Relaxed structures: P-421m BaSe3(001) on Fm-3m MgS(100)

1 cell of BaSe3(001) on 4 of MgS(100), with [100] along [011]; the film is strained by +0.2% and +0.2% in the plane and +0.1% along its normal. The learned potential PET-MAD placed the film on the substrate, for up to three pairs of terminations. DFT then relaxed up to 6 Å on each side of the interface, with the rest of the substrate held and the rest of the film rigid, and the same atoms of each slab alone.

The interface (12 Ba, 28 Mg, 28 S and 36 Se atoms), relaxed in r2SCAN+rVV10:
104
Lattice="7.3259 0 0 0 7.3259 0 0 0 57.6" pbc="T T F"
S 1.83 1.828 7.103
S 5.493 1.828 7.103
S 1.83 5.491 7.103
S 5.493 5.491 7.103
Mg 3.66 3.662 7.286
Mg 7.323 3.662 7.286
Mg 3.66 7.325 7.286
Mg 7.323 7.325 7.286
Mg 1.831 1.831 9.714
Mg 5.494 1.831 9.714
Mg 1.831 5.494 9.714
Mg 5.494 5.494 9.714
S -0.001 3.66 9.794
S 3.662 3.66 9.794
S -0.001 7.323 9.794
S 3.662 7.323 9.794
Mg 0 0 12.358
Mg 3.663 0 12.358
S 1.831 1.831 12.358
S 5.494 1.831 12.358
Mg 0 3.663 12.358
Mg 3.663 3.663 12.358
S 1.831 5.494 12.358
S 5.494 5.494 12.358
S 0 0 14.948
S 3.663 0 14.948
Mg 1.831 1.831 14.948
Mg 5.494 1.831 14.948
S 0 3.663 14.948
S 3.663 3.663 14.948
Mg 1.831 5.494 14.948
Mg 5.494 5.494 14.948
Mg 0 0 17.538
Mg 3.663 0 17.538
S 1.831 1.831 17.538
S 5.494 1.831 17.538
Mg 0 3.663 17.538
Mg 3.663 3.663 17.538
S 1.831 5.494 17.538
S 5.494 5.494 17.538
Mg 5.494 1.833 20.147
S 0.014 3.678 20.13
S 3.652 3.676 20.106
S 0.011 7.316 20.105
S 3.649 7.314 20.131
Mg 1.832 1.833 20.181
Mg 1.832 5.496 20.179
Mg 5.495 5.496 20.181
Mg 7.325 0.004 22.588
Mg 3.665 3.663 22.588
Mg 3.689 0.028 22.697
S 5.494 1.833 22.675
Mg 7.3 3.639 22.695
S 1.83 1.835 22.791
S 5.496 5.496 22.791
S 1.832 5.497 22.926
Se 4.009 0.357 25.572
Se 6.937 3.284 25.578
Se 5.474 1.819 26.797
Ba 1.812 1.821 27.378
Ba 5.473 5.485 27.376
Se 1.812 5.483 28.154
Se 3.23 4.065 29.424
Se 0.392 6.9 29.422
Se 4.071 0.416 29.642
Se 6.875 3.223 29.642
Se 5.474 1.82 30.967
Ba 1.81 1.818 31.652
Ba 5.473 5.482 31.654
Se 1.81 5.484 32.395
Se 3.206 4.058 33.71
Se 0.411 6.908 33.709
Se 4.049 0.423 33.825
Se 6.899 3.217 33.825
Se 5.474 1.82 35.141
Ba 1.81 1.818 35.882
Ba 5.473 5.482 35.885
Se 1.81 5.484 36.626
Se 3.206 4.058 37.94
Se 0.411 6.908 37.94
Se 4.049 0.423 38.056
Se 6.899 3.217 38.056
Se 5.474 1.82 39.372
Ba 1.81 1.818 40.113
Ba 5.473 5.482 40.115
Se 1.81 5.484 40.856
Se 3.206 4.058 42.171
Se 0.411 6.908 42.17
Se 4.049 0.423 42.286
Se 6.899 3.217 42.287
Se 5.474 1.82 43.602
Ba 1.81 1.818 44.343
Ba 5.473 5.482 44.346
Se 1.81 5.484 45.087
Se 3.231 4.062 46.378
Se 0.384 6.904 46.375
Se 4.036 0.378 46.54
Se 6.908 3.259 46.535
Se 5.469 1.826 47.766
Ba 1.807 1.814 48.619
Ba 5.467 5.486 48.629
Se 1.807 5.474 49.153
Se 3.171 4.108 50.535
Se 0.45 6.843 50.536

The strained slab of P-421m BaSe3(001) alone (12 Ba and 36 Se atoms), relaxed in r2SCAN+rVV10:
48
Lattice="7.3259 0 0 0 7.3259 0 0 0 38.4" pbc="T T F"
Se 4.093 0.448 6.678
Se 6.831 3.184 6.681
Se 5.462 1.815 8.061
Ba 1.805 1.82 8.553
Ba 5.468 5.485 8.551
Se 1.807 5.481 9.375
Se 3.226 4.059 10.63
Se 0.384 6.899 10.629
Se 4.066 0.412 10.847
Se 6.868 3.218 10.844
Se 5.466 1.817 12.172
Ba 1.804 1.812 12.857
Ba 5.467 5.477 12.86
Se 1.804 5.479 13.601
Se 3.2 4.053 14.915
Se 0.405 6.903 14.915
Se 4.042 0.417 15.03
Se 6.893 3.212 15.031
Se 5.468 1.815 16.347
Ba 1.804 1.812 17.088
Ba 5.467 5.477 17.09
Se 1.804 5.479 17.831
Se 3.2 4.053 19.146
Se 0.405 6.903 19.145
Se 4.042 0.417 19.261
Se 6.893 3.212 19.262
Se 5.468 1.815 20.577
Ba 1.804 1.812 21.318
Ba 5.467 5.477 21.321
Se 1.804 5.479 22.062
Se 3.2 4.053 23.377
Se 0.405 6.903 23.376
Se 4.042 0.417 23.492
Se 6.893 3.212 23.492
Se 5.468 1.815 24.808
Ba 1.804 1.812 25.549
Ba 5.467 5.477 25.552
Se 1.804 5.479 26.293
Se 3.225 4.056 27.584
Se 0.377 6.899 27.581
Se 4.03 0.373 27.746
Se 6.902 3.253 27.74
Se 5.462 1.821 28.972
Ba 1.8 1.809 29.825
Ba 5.46 5.481 29.835
Se 1.801 5.469 30.359
Se 3.165 4.102 31.74
Se 0.444 6.838 31.741
